Relaxed structures: I4/mmm ZrAl3(001) on Fm-3m LiH(100)

1 cell of ZrAl3(001) on 2 of LiH(100), with [100] along [001]; the film is strained by −0.1% and −0.1% in the plane and +0.1% along its normal. The learned potential PET-MAD placed the film on the substrate, for up to three pairs of terminations. DFT then relaxed up to 6 Å on each side of the interface, with the rest of the substrate held and the rest of the film rigid, and the same atoms of each slab alone.

The interface (12 Al, 18 H, 18 Li and 4 Zr atoms), relaxed in r2SCAN+rVV10:
52
Lattice="2.822 2.822 0 -2.822 2.822 0 0 0 48" pbc="T T F"
H -1.411 1.412 7.368
H 1.411 1.412 7.368
Li -0.001 2.821 7.431
Li 2.821 2.821 7.431
H 0.001 0.001 9.355
Li 1.409 1.412 9.351
H 0.001 2.823 9.355
Li 1.409 4.234 9.351
Li 0 0 11.333
H -1.411 1.411 11.333
H 1.411 1.411 11.333
Li 0 2.822 11.333
H 0 0 13.329
Li -1.411 1.411 13.329
Li 1.411 1.411 13.329
H 0 2.822 13.329
Li 0 0 15.324
H -1.411 1.411 15.324
H 1.411 1.411 15.324
Li 0 2.822 15.324
H 0 0 17.32
Li -1.411 1.411 17.32
Li 1.411 1.411 17.32
H 0 2.822 17.32
Li 0 0.001 19.295
H -1.411 1.412 19.28
H 1.411 1.412 19.29
Li 0 2.822 19.295
Li 1.412 1.412 21.213
H 0 0.001 21.286
Li -1.411 1.412 21.306
H 0.001 2.823 21.286
H -1.41 1.413 23.1
Li 0.001 0.002 23.41
Li 0.001 2.824 23.411
H 1.412 1.413 23.784
Al -1.409 1.413 25.786
Zr 1.413 1.413 25.922
Al 0.002 0.002 27.929
Al 0.002 2.824 27.929
Zr 1.413 1.414 29.984
Al -1.409 1.414 30.066
Al 0.002 0.002 32.255
Al 0.002 2.824 32.255
Al 1.413 1.413 34.399
Zr -1.409 1.413 34.511
Al 0 2.824 36.53
Al 2.819 2.822 36.529
Zr -1.412 1.413 38.564
Al 1.408 1.413 38.66
Al -0.003 0.004 40.766
Al 0 2.824 40.764

The strained slab of I4/mmm ZrAl3(001) alone (12 Al and 4 Zr atoms), relaxed in r2SCAN+rVV10:
16
Lattice="2.822 2.822 0 -2.822 2.822 0 0 0 28" pbc="T T F"
Al -1.408 1.412 6.515
Zr -1.408 4.234 6.65
Al -2.819 2.823 8.626
Al 0.003 2.823 8.626
Zr -1.408 4.234 10.674
Al -1.408 1.412 10.762
Al -2.818 2.823 12.945
Al 0.004 2.823 12.945
Al -1.407 4.234 15.089
Zr -1.407 1.412 15.201
Al 0.002 2.822 17.22
Al 2.821 2.821 17.219
Zr -1.411 1.411 19.254
Al 1.41 1.412 19.351
Al -0.001 0.003 21.456
Al 0.002 2.822 21.454

The interface (12 Al, 18 H, 18 Li and 4 Zr atoms), relaxed in r2SCAN+rVV10:
52
Lattice="2.822 2.822 0 -2.822 2.822 0 0 0 46.08" pbc="T T F"
H -1.411 1.412 6.61
H 1.411 1.412 6.61
Li -0.001 2.821 6.673
Li 2.821 2.821 6.673
H 0.001 0.001 8.597
Li 1.409 1.412 8.593
H 0.001 2.823 8.597
Li 1.409 4.234 8.593
Li 0 0 10.575
H -1.411 1.411 10.575
H 1.411 1.411 10.575
Li 0 2.822 10.575
H 0 0 12.571
Li -1.411 1.411 12.571
Li 1.411 1.411 12.571
H 0 2.822 12.571
Li 0 0 14.566
H -1.411 1.411 14.566
H 1.411 1.411 14.566
Li 0 2.822 14.566
H 0 0 16.562
Li -1.411 1.411 16.562
Li 1.411 1.411 16.562
H 0 2.822 16.562
H -1.411 1.411 18.55
Li -2.822 2.822 18.547
Li 0.001 2.822 18.548
H -1.411 4.233 18.55
Li -1.41 1.41 20.54
Li -1.41 4.233 20.541
H -2.821 2.821 20.562
H 0.001 2.821 20.55
H -1.41 1.41 22.62
Li -2.821 2.821 22.61
Li 0.002 2.821 22.618
H -1.41 4.232 22.62
Al -1.409 1.41 24.709
Al -1.409 4.232 24.709
Zr -2.82 2.821 26.798
Al 0.002 2.821 26.86
Al -1.409 1.41 28.921
Al -1.409 4.232 28.921
Zr -2.82 2.821 30.936
Al 0.002 2.821 31.048
Al -1.409 1.41 33.192
Al -1.409 4.232 33.192
Al -2.82 2.821 35.285
Zr 0.003 2.82 35.452
Al -1.411 1.411 37.468
Al 1.413 1.414 37.468
Zr -0.003 2.821 39.423
Al 2.817 2.824 39.593

The strained slab of I4/mmm ZrAl3(001) alone (12 Al and 4 Zr atoms), relaxed in r2SCAN+rVV10:
16
Lattice="2.822 2.822 0 -2.822 2.822 0 0 0 28" pbc="T T F"
Al -1.401 1.41 6.554
Al -1.401 4.232 6.555
Zr -2.812 2.821 8.704
Al 0.01 2.821 8.652
Al -1.4 1.41 10.778
Al -1.4 4.232 10.778
Zr -2.811 2.821 12.8
Al 0.011 2.821 12.912
Al -1.4 1.41 15.056
Al -1.4 4.232 15.056
Al -2.811 2.821 17.148
Zr 0.012 2.819 17.316
Al -1.401 1.411 19.332
Al -1.4 4.236 19.332
Zr 0.006 2.821 21.286
Al -2.818 2.824 21.457
